Relaxed structures: R-3m NaHoS2(10-14) on I-42d CuInS2(110)

4 cells of NaHoS2(10-14) on 3 of CuInS2(110), with [1-210] along [1-10]; the film is strained by +4.5% and −1.2% in the plane and −0.6% along its normal. The learned potential PET-MAD placed the film on the substrate, for up to three pairs of terminations. DFT then relaxed up to 6 Å on each side of the interface, with the rest of the substrate held and the rest of the film rigid, and the same atoms of each slab alone.

The interface (36 Cu, 28 Ho, 36 In, 28 Na and 128 S atoms), relaxed in r2SCAN+rVV10:
256
Lattice="4.4591 6.3681 0 -15.8712 6.3681 0 0 0 56" pbc="T T F"
S -5.731 3.769 7.554
S 1.046 3.769 7.554
S -8.048 10.137 7.554
S -1.075 0.843 7.678
S -10.17 7.211 7.678
S -3.393 7.211 7.678
In -12.204 5.997 8.286
In -5.427 5.997 8.286
In 1.35 5.997 8.286
Cu -0.854 2.984 8.354
Cu -9.948 9.352 8.354
Cu -3.172 9.352 8.354
Cu -4.719 3.312 9.536
Cu 2.058 3.312 9.536
Cu -7.037 9.68 9.536
S -9.212 3.916 9.623
S -2.435 3.916 9.623
S -11.529 10.284 9.623
In -15.804 6.399 9.703
In -9.027 6.399 9.703
In -2.251 6.399 9.703
S -13.542 7.344 9.843
S -6.765 7.344 9.843
S 0.012 7.344 9.843
S -5.639 4.064 11.528
S 1.138 4.064 11.528
S -7.957 10.432 11.528
In -1.183 3.179 11.637
Cu -12.465 6.367 11.637
Cu -5.688 6.367 11.637
Cu 1.089 6.367 11.637
In -10.278 9.547 11.637
In -3.501 9.547 11.637
S -1.186 0.704 11.762
S -10.28 7.072 11.762
S -3.504 7.072 11.762
S -13.684 7.072 13.474
S -6.908 7.072 13.474
S -0.131 7.072 13.474
Cu 0 0 13.587
In -4.547 3.184 13.587
In 2.229 3.184 13.587
Cu -9.095 6.368 13.587
Cu -2.318 6.368 13.587
In -6.865 9.552 13.587
S -9.008 4.072 13.7
S -2.231 4.072 13.7
S -11.325 10.441 13.7
S -1.072 0.888 15.418
S -10.167 7.256 15.418
S -3.39 7.256 15.418
Cu -7.936 3.184 15.53
Cu -1.159 3.184 15.53
In -12.483 6.368 15.53
In -5.706 6.368 15.53
In 1.071 6.368 15.53
Cu -10.253 9.552 15.53
S -5.749 3.888 15.643
S 1.028 3.888 15.643
S -8.066 10.256 15.643
S -9.137 3.888 17.361
S -2.36 3.888 17.361
S -11.455 10.256 17.361
In 0 0 17.474
Cu -4.547 3.184 17.474
Cu 2.229 3.184 17.474
In -9.095 6.368 17.474
In -2.318 6.368 17.474
Cu -6.865 9.552 17.474
S -13.555 7.256 17.587
S -6.778 7.256 17.587
S -0.001 7.256 17.587
S -5.619 4.072 19.305
S 1.157 4.072 19.305
S -7.937 10.441 19.305
In -7.936 3.184 19.418
In -1.159 3.184 19.418
Cu -12.483 6.368 19.418
Cu -5.706 6.368 19.418
Cu 1.071 6.368 19.418
In -10.253 9.552 19.418
S -1.202 0.704 19.53
S -10.296 7.072 19.53
S -3.519 7.072 19.53
S -13.684 7.072 21.248
S -6.908 7.072 21.248
S -0.131 7.072 21.248
Cu 0 0 21.361
In -4.547 3.184 21.361
In 2.229 3.184 21.361
Cu -9.095 6.368 21.361
Cu -2.318 6.368 21.361
In -6.865 9.552 21.361
S -9.008 4.072 21.474
S -2.231 4.072 21.474
S -11.325 10.441 21.474
S -1.072 0.888 23.192
S -10.167 7.256 23.192
S -3.39 7.256 23.192
Cu -7.936 3.184 23.305
Cu -1.159 3.184 23.305
In -12.483 6.368 23.305
In -5.706 6.368 23.305
In 1.071 6.368 23.305
Cu -10.253 9.552 23.305
S -5.749 3.888 23.417
S 1.028 3.888 23.417
S -8.066 10.256 23.417
S -11.487 10.248 25.045
S -2.444 3.944 25.069
S -9.092 3.873 25.186
Cu -13.623 9.523 25.186
Cu -6.827 9.514 25.23
In -11.385 12.692 25.209
In -9.094 6.39 25.298
In -2.383 6.419 25.35
S -13.577 7.276 25.3
S -0.061 7.324 25.307
Cu -4.64 3.27 25.375
S -6.726 7.215 25.423
In -0.997 3.085 26.858
Cu 1.196 6.345 26.894
S -8.103 10.557 26.87
S 1.233 4.075 26.987
In -10.375 9.607 27.148
Cu -12.619 6.461 27.217
S -1.136 0.674 27.259
S -5.581 4.089 27.337
S -10.444 7.151 27.259
In -3.451 9.528 27.272
Cu -5.647 6.423 27.372
S -3.416 7.051 27.602
S 0.238 6.803 28.902
In -7.109 9.668 28.886
In -4.22 2.841 29.047
S -1.999 3.91 28.956
S -9.301 4.309 28.992
S -7.122 7.228 28.979
S -13.763 7.057 29.055
In -13.667 9.447 29.061
S -11.476 10.566 29.119
Cu -9.353 6.65 29.23
Cu -0.084 0.136 29.314
Cu -1.896 6.17 29.307
S -8.018 10.366 31.189
S -10.279 7.208 31.31
S -0.834 0.584 31.497
S 1.41 3.75 31.459
Ho 0.928 6.452 31.504
S -3.997 2.803 31.639
Ho -1.283 3.269 31.57
Ho -9.822 4.577 31.639
Na -13.103 6.798 31.595
Ho -7.633 7.654 31.578
Na -10.83 9.969 31.623
Na -4.463 5.589 31.678
S -1.712 5.934 31.724
Na -2.301 8.64 31.744
S -7.196 5.025 31.796
S -5.014 8.28 31.785
Ho -0.544 0.374 34.25
S -0.976 3.061 34.273
Ho 1.703 3.556 34.335
S -9.999 4.632 34.334
S 1.249 6.231 34.262
Na -10.639 7.455 34.33
S -7.763 7.81 34.318
Na -3.964 2.763 34.449
Ho -7.287 5.112 34.439
S -13.696 7.218 34.362
Ho -5.077 8.294 34.423
S -11.466 10.397 34.361
Na -8.414 10.632 34.395
S -4.617 5.607 34.503
Na -1.712 5.949 34.452
S -2.39 8.791 34.513
S -0.44 0.32 37.099
S 1.789 3.504 37.099
S -7.261 5.096 37.099
S -5.032 8.28 37.099
S -4.088 2.837 37.221
Na -1.15 3.171 37.159
Na -10.2 4.763 37.159
Ho -4.561 5.561 37.159
S -1.858 6.021 37.221
Na 1.08 6.356 37.159
Ho -13.612 7.153 37.159
S -10.909 7.613 37.221
Na -7.97 7.948 37.159
Ho -2.332 8.745 37.159
Ho -11.382 10.337 37.159
S -8.679 10.797 37.221
Na -0.604 0.417 39.94
Ho -4.016 2.806 39.94
Na 1.626 3.601 39.94
Na -7.425 5.193 39.94
S -4.486 5.525 39.88
Ho -1.786 5.99 39.94
S -13.536 7.117 39.88
Ho -10.836 7.582 39.94
Na -5.195 8.377 39.94
S -2.256 8.71 39.88
S -11.307 10.302 39.88
Ho -8.607 10.766 39.94
S -1.313 3.266 40.001
S -10.363 4.858 40.001
S 0.917 6.45 40.001
S -8.134 8.042 40.001
S -3.94 2.771 42.661
Ho -1.24 3.236 42.721
Ho -10.291 4.828 42.721
Na -4.649 5.622 42.721
S -1.711 5.955 42.661
Ho 0.989 6.42 42.721
Na -13.7 7.214 42.721
S -10.761 7.547 42.661
Ho -8.061 8.012 42.721
Na -2.42 8.806 42.721
Na -11.47 10.398 42.721
S -8.532 10.731 42.661
S -0.767 0.511 42.782
S 1.462 3.696 42.782
S -7.588 5.287 42.782
S -5.358 8.472 42.782
Ho -0.713 0.487 45.543
Na -4.087 2.853 45.546
S -1.17 3.179 45.466
Ho 1.516 3.671 45.543
S -10.22 4.771 45.466
Ho -7.534 5.263 45.543
S -4.812 5.729 45.519
Na -1.858 6.038 45.546
S 1.06 6.363 45.466
S -13.862 7.321 45.519
Na -10.908 7.63 45.546
S -7.99 7.955 45.466
Ho -5.304 8.447 45.543
S -2.582 8.913 45.519
S -11.632 10.505 45.519
Na -8.678 10.814 45.546
Ho -4.652 5.618 48.155
Ho -13.703 7.21 48.155
Ho -2.423 8.802 48.155
Ho -11.473 10.394 48.155
S -0.553 0.374 48.269
Na -1.367 3.315 48.323
S 1.676 3.558 48.269
Na -10.418 4.907 48.323
S -7.374 5.15 48.269
Na 0.862 6.499 48.323
Na -8.188 8.091 48.323
S -5.145 8.334 48.269
S -4.281 2.985 48.42
S -2.051 6.169 48.42
S -11.102 7.761 48.42
S -8.872 10.945 48.42

The strained slab of R-3m NaHoS2(10-14) alone (28 Ho, 28 Na and 56 S atoms), relaxed in r2SCAN+rVV10:
112
Lattice="4.4591 6.3681 0 -15.8712 6.3681 0 0 0 30.24" pbc="T T F"
S -3.691 2.585 6.672
S -1.462 5.769 6.672
S -10.512 7.361 6.672
S -8.283 10.545 6.672
S -0.628 0.44 6.821
S 1.601 3.624 6.821
S -7.449 5.216 6.821
Na -4.381 5.44 6.754
Na -13.432 7.028 6.755
S -5.219 8.4 6.821
Na -2.155 8.627 6.755
Na -11.207 10.217 6.754
Ho -1.101 3.144 6.947
Ho -10.151 4.736 6.947
Ho 1.128 6.328 6.947
Ho -7.922 7.92 6.947
Ho -0.464 0.325 9.536
Na -3.913 2.736 9.528
Ho 1.765 3.509 9.536
Ho -7.285 5.101 9.536
Na -1.684 5.92 9.528
Na -10.733 7.514 9.527
Ho -5.055 8.285 9.536
Na -8.504 10.697 9.528
S -0.944 3.034 9.553
S -9.995 4.626 9.553
S -4.613 5.603 9.611
S 1.285 6.218 9.554
S -13.664 7.195 9.611
S -7.765 7.81 9.553
S -2.384 8.787 9.611
S -11.434 10.379 9.611
S -0.415 0.302 12.279
Na -1.125 3.154 12.339
S 1.814 3.486 12.279
Na -10.175 4.746 12.339
S -7.236 5.078 12.279
Ho -4.536 5.543 12.339
Na 1.105 6.338 12.339
Ho -13.587 7.135 12.339
Na -7.945 7.93 12.339
S -5.007 8.262 12.279
Ho -2.307 8.727 12.339
Ho -11.357 10.319 12.339
S -4.063 2.819 12.401
S -1.833 6.003 12.401
S -10.884 7.595 12.401
S -8.654 10.779 12.401
Na -0.579 0.399 15.12
Ho -3.991 2.789 15.12
Na 1.651 3.583 15.12
Na -7.4 5.175 15.12
S -4.461 5.508 15.06
Ho -1.761 5.973 15.12
S -13.511 7.1 15.06
Ho -10.812 7.565 15.12
Na -5.17 8.359 15.12
S -2.231 8.692 15.06
S -11.282 10.284 15.06
Ho -8.582 10.749 15.12
S -1.288 3.248 15.182
S -10.338 4.84 15.182
S 0.942 6.433 15.182
S -8.109 8.024 15.182
S -3.915 2.753 17.841
S -1.686 5.937 17.841
S -10.736 7.529 17.841
S -8.507 10.713 17.841
Ho -1.215 3.218 17.901
Ho -10.266 4.81 17.901
Na -4.625 5.605 17.901
Ho 1.014 6.402 17.901
Na -13.675 7.197 17.901
Ho -8.036 7.994 17.901
Na -2.395 8.789 17.901
Na -11.445 10.381 17.901
S -0.742 0.494 17.962
S 1.488 3.678 17.962
S -7.563 5.27 17.962
S -5.333 8.454 17.962
S -1.145 3.161 20.646
S -10.195 4.753 20.646
S 1.085 6.345 20.646
S -7.966 7.937 20.646
Ho -0.688 0.469 20.723
Na -4.062 2.836 20.726
Ho 1.542 3.653 20.723
Ho -7.509 5.245 20.723
S -4.787 5.711 20.699
Na -1.833 6.02 20.726
S -13.837 7.303 20.699
Na -10.883 7.612 20.726
Ho -5.279 8.429 20.723
S -2.557 8.895 20.699
S -11.607 10.487 20.699
Na -8.653 10.796 20.726
Ho -4.627 5.601 23.335
Ho -13.678 7.192 23.335
Ho -2.398 8.785 23.335
Ho -11.448 10.377 23.335
S -0.528 0.356 23.449
S 1.701 3.54 23.449
S -7.349 5.132 23.449
S -5.12 8.316 23.449
Na -1.342 3.298 23.503
Na -10.393 4.89 23.503
Na 0.887 6.482 23.503
Na -8.163 8.074 23.503
S -4.256 2.967 23.6
S -2.026 6.151 23.6
S -11.077 7.743 23.6
S -8.847 10.927 23.6
